Relaxed structures: P-3m1 Ag2F(01-11) on P63mc ZnS(10-10)

5 cells of Ag2F(01-11) on 2 of ZnS(10-10), with [10-1-1] along [1-210]; the film is strained by +5.0% and −3.4% in the plane and −1.1% along its normal. The learned potential PET-MAD placed the film on the substrate, for up to three pairs of terminations. DFT then relaxed up to 6 Å on each side of the interface, with the rest of the substrate held and the rest of the film rigid, and the same atoms of each slab alone.

The interface (50 Ag, 25 F, 48 S and 48 Zn atoms), relaxed in r2SCAN+rVV10:
171
Lattice="7.5918 0 0 0 12.425 0 0 0 43.2" pbc="T T F"
S 3.791 0.62 6.635
S 7.587 0.62 6.635
Zn -0.001 2.664 7.315
Zn 3.795 2.664 7.315
Zn 1.893 12.233 7.696
Zn 5.689 12.233 7.696
S 1.896 9.954 7.767
S 5.692 9.954 7.767
S 1.896 3.836 7.861
S 5.692 3.836 7.861
Zn 1.893 6.008 8.44
Zn 5.689 6.008 8.44
Zn 3.795 9.543 8.91
Zn 7.59 9.543 8.91
S 3.792 7.029 9.018
S 7.588 7.029 9.018
S 1.897 0.694 10.013
S 5.693 0.694 10.013
Zn 1.897 2.979 10.146
Zn 5.693 2.979 10.146
S 3.795 3.869 11.156
S 7.591 3.869 11.156
Zn 0 6.196 11.228
Zn 3.796 6.196 11.228
S 0 10.081 11.189
S 3.795 10.081 11.189
Zn 3.795 12.41 11.165
Zn 7.591 12.41 11.165
S 1.898 6.989 12.269
S 5.694 6.989 12.269
Zn 1.898 9.319 12.269
Zn 5.694 9.319 12.269
S 0 0.776 13.365
S 3.796 0.776 13.365
Zn 0 3.107 13.365
Zn 3.796 3.107 13.365
S 1.898 3.886 14.461
S 5.694 3.886 14.461
Zn 1.898 6.209 14.461
Zn 5.694 6.209 14.461
S 1.898 10.098 14.461
S 5.694 10.098 14.461
Zn 1.898 12.422 14.461
Zn 5.694 12.422 14.461
S 0 6.989 15.557
S 3.796 6.989 15.557
Zn 0 9.319 15.557
Zn 3.796 9.319 15.557
S 1.898 0.776 16.652
S 5.694 0.776 16.652
Zn 1.898 3.107 16.652
Zn 5.694 3.107 16.652
S 0 3.886 17.748
S 3.796 3.886 17.748
Zn 0 6.209 17.748
Zn 3.796 6.209 17.748
S 0 10.098 17.748
S 3.796 10.098 17.748
Zn 0 12.422 17.748
Zn 3.796 12.422 17.748
S 1.898 6.989 18.844
S 5.694 6.989 18.844
Zn 1.898 9.319 18.844
Zn 5.694 9.319 18.844
S 0 0.776 19.94
S 3.796 0.776 19.94
Zn 0 3.107 19.94
Zn 3.796 3.107 19.94
Zn 1.948 6.159 21.005
Zn 5.686 6.159 20.991
S 1.902 10.117 21.024
S 5.686 10.132 21.008
Zn 1.908 0.029 21.073
Zn 5.681 0.04 21.088
S 1.9 3.848 21.087
S 5.696 3.85 21.057
S 0.013 6.98 21.971
Zn 3.808 9.274 22.039
Zn 7.579 9.295 22.038
S 3.829 6.962 22.099
S 1.909 0.791 23.296
S 5.606 0.788 23.324
Zn 5.678 3.134 23.289
Zn 1.904 3.138 23.352
Zn 7.574 6.082 24.073
S 3.779 10.146 24.232
S 7.483 10.139 24.202
Zn 7.56 0.037 24.266
Zn 3.861 6.112 24.305
S 3.82 3.832 24.448
S 7.567 3.817 24.45
Zn 3.725 0.08 24.598
Zn 1.811 9.286 25.032
S 1.882 6.978 25.073
S 5.822 6.974 25.231
Zn 5.594 9.297 25.394
F 0.037 0.549 26.155
F 6.076 10.673 26.826
Ag 5.2 0.601 26.93
Ag 2.393 0.811 26.909
Ag 6.876 2.945 26.895
Ag 4.061 3.147 26.957
Ag 3.473 10.782 26.99
F 1.666 2.978 27.127
Ag 0.889 5.365 27.069
F 4.51 8.623 27.145
F 3.315 5.465 27.347
Ag 5.631 5.494 27.26
Ag 2.213 7.973 27.327
Ag 0.785 10.511 27.264
Ag 7.022 7.938 27.399
Ag 6.895 1.212 29.284
Ag 5.328 11.168 29.326
F 1.716 1.2 29.357
Ag 4.12 1.343 29.401
Ag 0.911 3.595 29.376
Ag 5.711 3.739 29.407
Ag 2.484 6.067 29.44
F 6.317 8.908 29.44
F 0.106 11.38 29.372
F 3.331 3.666 29.529
Ag 7.305 6.183 29.542
F 4.919 6.346 29.489
Ag 3.909 8.657 29.463
Ag 2.555 11.287 29.499
Ag 1.104 8.792 29.595
Ag 1.12 1.75 31.728
Ag 2.638 4.234 31.728
Ag 4.157 6.72 31.728
Ag 5.675 9.204 31.728
Ag 7.193 11.69 31.728
F 3.527 1.899 31.767
Ag 5.935 2.045 31.796
F 5.046 4.384 31.767
Ag 7.453 4.53 31.796
F 6.564 6.869 31.767
Ag 1.38 7.015 31.796
F 0.491 9.354 31.767
Ag 2.898 9.5 31.796
F 2.009 11.839 31.767
Ag 4.417 11.985 31.796
F 3.784 0.025 34.046
Ag 2.892 2.45 34.033
F 5.302 2.51 34.046
Ag 4.41 4.936 34.033
F 6.82 4.995 34.046
Ag 5.928 7.42 34.033
F 0.747 7.481 34.046
Ag 7.447 9.905 34.033
F 2.265 9.966 34.046
Ag 1.373 12.39 34.033
Ag 6.157 0.16 34.138
Ag 0.084 2.645 34.138
Ag 1.602 5.13 34.138
Ag 3.12 7.615 34.138
Ag 4.639 10.1 34.138
Ag 3.084 0.655 36.347
Ag 4.602 3.14 36.347
Ag 6.12 5.625 36.347
Ag 0.047 8.11 36.347
Ag 1.565 10.595 36.347
Ag 0.254 0.82 36.432
Ag 1.772 3.305 36.432
Ag 3.291 5.79 36.432
Ag 4.809 8.275 36.432
Ag 6.327 10.76 36.432
F 5.466 0.735 36.547
F 6.985 3.22 36.547
F 0.911 5.705 36.547
F 2.429 8.19 36.547
F 3.948 10.675 36.547

The strained slab of P-3m1 Ag2F(01-11) alone (50 Ag and 25 F atoms), relaxed in r2SCAN+rVV10:
75
Lattice="7.5918 0 0 0 12.425 0 0 0 23.04" pbc="T T F"
Ag 5.243 0.475 6.839
F 0.069 0.613 6.782
Ag 6.759 2.961 6.839
F 1.586 3.098 6.785
Ag 0.683 5.445 6.84
F 3.1 5.585 6.784
Ag 2.203 7.932 6.839
F 4.623 8.071 6.784
Ag 3.722 10.417 6.839
F 6.139 10.555 6.783
Ag 2.423 0.606 6.958
Ag 3.94 3.089 6.959
Ag 5.455 5.577 6.958
Ag 6.976 8.062 6.958
Ag 0.903 10.546 6.958
Ag 6.96 1.127 9.14
Ag 0.885 3.611 9.14
Ag 2.404 6.096 9.139
Ag 3.922 8.582 9.139
Ag 5.441 11.066 9.141
F 1.763 1.282 9.245
Ag 4.17 1.296 9.245
F 3.28 3.768 9.244
Ag 5.686 3.783 9.245
F 4.798 6.253 9.245
Ag 7.205 6.266 9.246
F 6.317 8.737 9.244
Ag 1.131 8.751 9.246
F 0.244 11.223 9.244
Ag 2.65 11.236 9.245
Ag 1.111 1.727 11.489
F 3.519 1.877 11.528
Ag 2.63 4.212 11.489
F 5.037 4.362 11.528
Ag 4.148 6.697 11.489
F 6.556 6.847 11.528
Ag 5.667 9.182 11.489
F 0.482 9.332 11.528
Ag 7.185 11.667 11.489
F 2.001 11.817 11.528
Ag 5.926 2.023 11.557
Ag 7.445 4.508 11.557
Ag 1.371 6.993 11.557
Ag 2.89 9.478 11.557
Ag 4.408 11.963 11.557
F 3.775 0.003 13.807
Ag 2.883 2.428 13.794
F 5.293 2.488 13.807
Ag 4.401 4.913 13.794
F 6.812 4.973 13.807
Ag 5.92 7.398 13.794
F 0.738 7.458 13.807
F 2.257 9.943 13.807
Ag 7.438 9.883 13.794
Ag 1.365 12.368 13.794
Ag 6.149 0.138 13.899
Ag 0.075 2.623 13.899
Ag 1.593 5.108 13.899
Ag 3.112 7.593 13.899
Ag 4.63 10.078 13.899
Ag 3.075 0.633 16.109
Ag 4.594 3.118 16.109
Ag 6.112 5.603 16.109
Ag 0.039 8.088 16.109
Ag 1.557 10.573 16.109
Ag 0.245 0.798 16.194
Ag 1.764 3.283 16.194
Ag 3.282 5.768 16.194
Ag 4.801 8.253 16.194
Ag 6.319 10.738 16.194
F 5.458 0.713 16.308
F 6.976 3.198 16.308
F 0.903 5.683 16.308
F 2.421 8.168 16.308
F 3.939 10.653 16.308
